Relaxed structures: I41md NbP(101) on F-43m InP(110)

5 cells of NbP(101) on 4 of InP(110), with [1-5-1] along [1-1-1]; the film is strained by −0.1% and −0.9% in the plane and +0.5% along its normal. The learned potential PET-MAD placed the film on the substrate, for up to three pairs of terminations. DFT then relaxed up to 6 Å on each side of the interface, with the rest of the substrate held and the rest of the film rigid, and the same atoms of each slab alone.

The strained slab of I41md NbP(101) alone (40 Nb and 40 P atoms), relaxed in r2SCAN+rVV10:
80
Lattice="8.3241 5.886 0 -8.3241 5.886 0 0 0 25.6" pbc="T T F"
P -0.865 0.782 6.829
P -5.859 6.668 6.829
P -2.529 6.668 6.828
P 0.8 6.668 6.828
P 4.13 6.668 6.828
Nb -4.194 4.911 7.348
Nb -0.864 4.911 7.348
Nb 2.465 4.911 7.348
Nb 5.795 4.911 7.348
Nb 0.8 10.797 7.348
Nb -2.529 2.139 8.097
Nb 0.8 2.139 8.097
Nb -4.194 8.024 8.097
Nb -0.864 8.024 8.097
Nb 2.465 8.024 8.097
P -5.859 4.431 9.121
P -2.529 4.431 9.121
P 0.8 4.431 9.122
P 4.13 4.431 9.121
P -0.864 10.317 9.121
P -0.864 1.735 9.957
P -5.859 7.621 9.957
P -2.529 7.621 9.957
P 0.8 7.621 9.957
P 4.13 7.621 9.957
Nb -7.524 5.798 10.473
Nb -4.194 5.798 10.473
Nb -0.864 5.798 10.473
Nb 2.465 5.798 10.473
Nb 5.795 5.798 10.473
Nb -2.529 3.103 11.273
Nb 0.801 3.103 11.273
Nb 4.13 3.103 11.273
Nb -0.864 8.989 11.273
Nb 2.465 8.989 11.273
P -5.859 5.381 12.354
P -2.53 5.381 12.354
P 0.8 5.381 12.354
P 4.13 5.381 12.354
P 7.459 5.381 12.354
P -0.865 2.67 13.149
P 2.465 2.67 13.149
P -2.529 8.556 13.149
P 0.8 8.556 13.149
P 4.13 8.556 13.149
Nb 0.801 0.859 13.686
Nb -4.193 6.745 13.686
Nb -0.863 6.745 13.686
Nb 2.466 6.745 13.686
Nb 5.796 6.745 13.686
Nb -2.528 4.024 14.493
Nb 0.801 4.024 14.493
Nb 4.131 4.024 14.493
Nb -0.863 9.91 14.493
Nb 2.466 9.91 14.493
P -5.859 6.326 15.536
P -2.53 6.326 15.536
P 0.8 6.326 15.536
P 4.13 6.326 15.536
P 7.459 6.326 15.536
P -4.193 3.602 16.403
P -0.863 3.602 16.403
P 2.466 3.602 16.403
P -2.528 9.488 16.403
P 0.802 9.488 16.403
Nb 0.802 1.748 16.924
Nb -4.193 7.634 16.924
Nb -0.863 7.634 16.924
Nb 2.467 7.634 16.924
Nb 5.796 7.634 16.924
Nb -5.855 5.039 17.57
Nb -2.526 5.039 17.57
Nb 0.804 5.039 17.57
Nb 4.134 5.039 17.57
Nb -0.861 10.925 17.57
P -0.872 1.225 18.781
P -5.867 7.111 18.781
P -2.537 7.111 18.781
P 0.792 7.111 18.781
P 4.122 7.111 18.781

The interface (44 In, 40 Nb and 84 P atoms), relaxed in r2SCAN+rVV10:
168
Lattice="8.3241 5.886 0 -8.3241 5.886 0 0 0 48" pbc="T T F"
P -2.083 4.235 6.868
P 2.079 4.235 6.868
P -2.083 10.121 6.868
P 2.079 10.121 6.868
In -4.165 5.468 7.529
In -0.003 5.468 7.529
In 4.159 5.468 7.529
In -0.003 11.354 7.529
In -2.079 2.93 9.088
In 2.084 2.93 9.088
In -2.079 8.816 9.088
In 2.084 8.816 9.088
P 0.002 1.466 9.188
P -4.16 7.352 9.188
P 0.002 7.352 9.188
P 4.164 7.352 9.188
P -2.08 4.383 11.222
P 2.082 4.383 11.222
P -2.08 10.269 11.222
P 2.082 10.269 11.222
In -4.16 5.865 11.282
In 0.002 5.865 11.282
In 4.164 5.865 11.282
In 0.002 11.752 11.282
P 0 1.472 13.328
In -2.081 2.943 13.328
In 2.081 2.943 13.328
P -4.162 7.357 13.328
P 0 7.358 13.328
P 4.162 7.357 13.328
In -2.081 8.829 13.328
In 2.081 8.829 13.328
In 0 0 15.409
P -6.243 4.414 15.409
P -2.081 4.415 15.409
P 2.081 4.415 15.409
P 6.243 4.414 15.409
In -4.162 5.886 15.409
In 0 5.886 15.409
In 4.162 5.886 15.409
P 0 1.472 17.49
In -2.081 2.943 17.49
In 2.081 2.943 17.49
P -4.162 7.357 17.49
P 0 7.358 17.49
P 4.162 7.357 17.49
In -2.081 8.829 17.49
In 2.081 8.829 17.49
In 0 0 19.571
P -6.243 4.414 19.571
P -2.081 4.415 19.571
P 2.081 4.415 19.571
P 6.243 4.414 19.571
In -4.162 5.886 19.571
In 0 5.886 19.571
In 4.162 5.886 19.571
P 0 1.472 21.652
In -2.081 2.943 21.652
In 2.081 2.943 21.652
P -4.162 7.357 21.652
P 0 7.358 21.652
P 4.162 7.357 21.652
In -2.081 8.829 21.652
In 2.081 8.829 21.652
In -0.002 0.013 23.745
P -6.234 4.467 23.678
P 6.231 4.467 23.679
In -4.115 5.863 23.724
In 4.112 5.863 23.724
P -2.038 4.386 23.753
P 2.035 4.386 23.753
In -0.002 5.932 23.775
In -2.002 2.778 25.75
In 1.997 2.778 25.75
P -4.119 7.412 25.748
P 4.114 7.412 25.748
P -0.002 7.555 25.789
In -2.136 8.957 25.779
In 2.132 8.957 25.779
P -0.002 1.231 25.992
P -1.942 4.46 27.634
P 1.935 4.459 27.634
P -5.915 4.59 27.795
P 5.908 4.59 27.795
In -0.004 6.078 27.815
In -3.892 6.089 27.877
In 3.884 6.089 27.877
In -0.004 11.61 28.32
P -1.725 3.628 29.597
P 1.716 3.628 29.597
P -0.004 9.32 29.65
P -3.142 9.51 29.602
P 3.133 9.51 29.602
P -0.004 6.237 30.372
P -3.358 6.28 30.399
P 3.349 6.28 30.399
P -6.658 6.337 30.478
P 6.649 6.337 30.479
Nb -0.004 2.265 30.843
Nb -4.964 8.144 30.853
Nb 4.956 8.144 30.853
Nb -1.642 8.087 30.982
Nb 1.634 8.087 30.982
Nb -5.026 4.936 31.728
Nb -1.684 4.933 31.696
Nb 1.675 4.933 31.696
Nb 5.017 4.936 31.728
Nb -0.004 10.808 31.733
P -1.676 2.667 32.756
P 1.666 2.667 32.756
P -0.004 8.55 32.823
P -3.337 8.553 32.793
P 3.328 8.554 32.793
P -6.673 5.381 33.604
P -3.339 5.378 33.588
P -0.005 5.376 33.58
P 3.33 5.378 33.588
P 6.663 5.381 33.605
Nb -0.005 1.323 34.108
Nb -5.005 7.198 34.109
Nb -1.676 7.192 34.123
Nb 1.667 7.192 34.123
Nb 4.996 7.198 34.109
Nb -4.999 4.014 34.921
Nb -1.669 4.014 34.921
Nb 1.66 4.014 34.921
Nb 4.99 4.014 34.921
Nb -0.005 9.9 34.921
P -1.669 1.728 35.997
P 1.66 1.728 35.997
P -3.334 7.614 35.997
P -0.004 7.614 35.997
P 3.325 7.614 35.997
P -3.334 4.377 36.802
P -0.005 4.377 36.802
P 3.325 4.377 36.802
P -1.67 10.263 36.802
P 1.66 10.263 36.802
Nb -0.003 0.326 37.291
Nb -4.998 6.212 37.291
Nb -1.668 6.212 37.291
Nb 1.661 6.212 37.291
Nb 4.991 6.212 37.291
Nb -1.668 3.059 38.184
Nb 1.661 3.059 38.184
Nb -3.333 8.945 38.184
Nb -0.004 8.945 38.184
Nb 3.326 8.945 38.184
P -6.662 6.61 39.099
P -3.333 6.61 39.099
P -0.003 6.61 39.099
P 3.327 6.61 39.099
P 6.656 6.61 39.099
P -3.333 3.498 40.175
P -0.003 3.498 40.175
P 3.326 3.498 40.175
P -1.668 9.384 40.175
P 1.662 9.384 40.175
Nb -4.997 5.397 40.469
Nb -1.667 5.397 40.469
Nb 1.663 5.397 40.469
Nb 4.992 5.397 40.469
Nb -0.002 11.283 40.469
Nb -1.668 1.915 41.148
Nb 1.662 1.915 41.148
Nb -3.333 7.801 41.148
Nb -0.003 7.801 41.148
Nb 3.326 7.801 41.148

The strained slab of I41md NbP(101) alone (40 Nb and 40 P atoms), relaxed in r2SCAN+rVV10:
80
Lattice="8.3241 5.886 0 -8.3241 5.886 0 0 0 25.6" pbc="T T F"
P -5.001 3.73 7.047
P -1.671 3.73 7.047
P 1.658 3.73 7.047
P 4.988 3.73 7.047
P -0.007 9.616 7.047
P -6.666 6.345 7.814
P -3.336 6.345 7.814
P -0.007 6.345 7.814
P 3.323 6.345 7.814
P 6.653 6.345 7.813
Nb -0.007 2.305 8.286
Nb -5.001 8.191 8.286
Nb -1.671 8.191 8.287
Nb 1.658 8.191 8.286
Nb 4.988 8.191 8.286
Nb -5.001 5.003 9.099
Nb -1.671 5.003 9.099
Nb 1.658 5.003 9.099
Nb 4.988 5.003 9.099
Nb -0.007 10.889 9.099
P -1.671 2.703 10.19
P 1.658 2.703 10.19
P -3.336 8.589 10.19
P -0.007 8.589 10.19
P 3.323 8.589 10.19
P -6.666 5.403 11.028
P -3.336 5.403 11.028
P -0.007 5.403 11.028
P 3.323 5.403 11.028
P 6.653 5.403 11.028
Nb -0.006 1.343 11.547
Nb -5.001 7.229 11.547
Nb -1.671 7.229 11.547
Nb 1.658 7.229 11.547
Nb 4.988 7.229 11.547
Nb -5.001 4.044 12.352
Nb -1.671 4.044 12.352
Nb 1.658 4.044 12.352
Nb 4.988 4.044 12.352
Nb -0.007 9.93 12.352
P -1.671 1.757 13.427
P 1.658 1.757 13.427
P -3.336 7.643 13.427
P -0.006 7.643 13.427
P 3.323 7.643 13.427
P -3.336 4.407 14.233
P -0.007 4.407 14.233
P 3.323 4.407 14.233
P -1.672 10.293 14.233
P 1.658 10.293 14.233
Nb -0.005 0.356 14.721
Nb -5 6.242 14.721
Nb -1.67 6.242 14.721
Nb 1.659 6.242 14.721
Nb 4.989 6.242 14.721
Nb -1.67 3.089 15.614
Nb 1.659 3.089 15.614
Nb -3.335 8.975 15.614
Nb -0.005 8.975 15.614
Nb 3.324 8.975 15.614
P -6.664 6.64 16.53
P -3.335 6.64 16.53
P -0.005 6.64 16.53
P 3.325 6.64 16.53
P 6.654 6.64 16.53
P -3.335 3.528 17.605
P -0.005 3.528 17.605
P 3.325 3.528 17.605
P -1.67 9.414 17.605
P 1.66 9.414 17.605
Nb -4.998 5.426 17.899
Nb -1.669 5.427 17.899
Nb 1.661 5.426 17.899
Nb 4.99 5.427 17.899
Nb -0.004 11.312 17.899
Nb -1.67 1.945 18.579
Nb 1.66 1.945 18.579
Nb -3.335 7.831 18.579
Nb -0.005 7.831 18.579
Nb 3.324 7.831 18.579
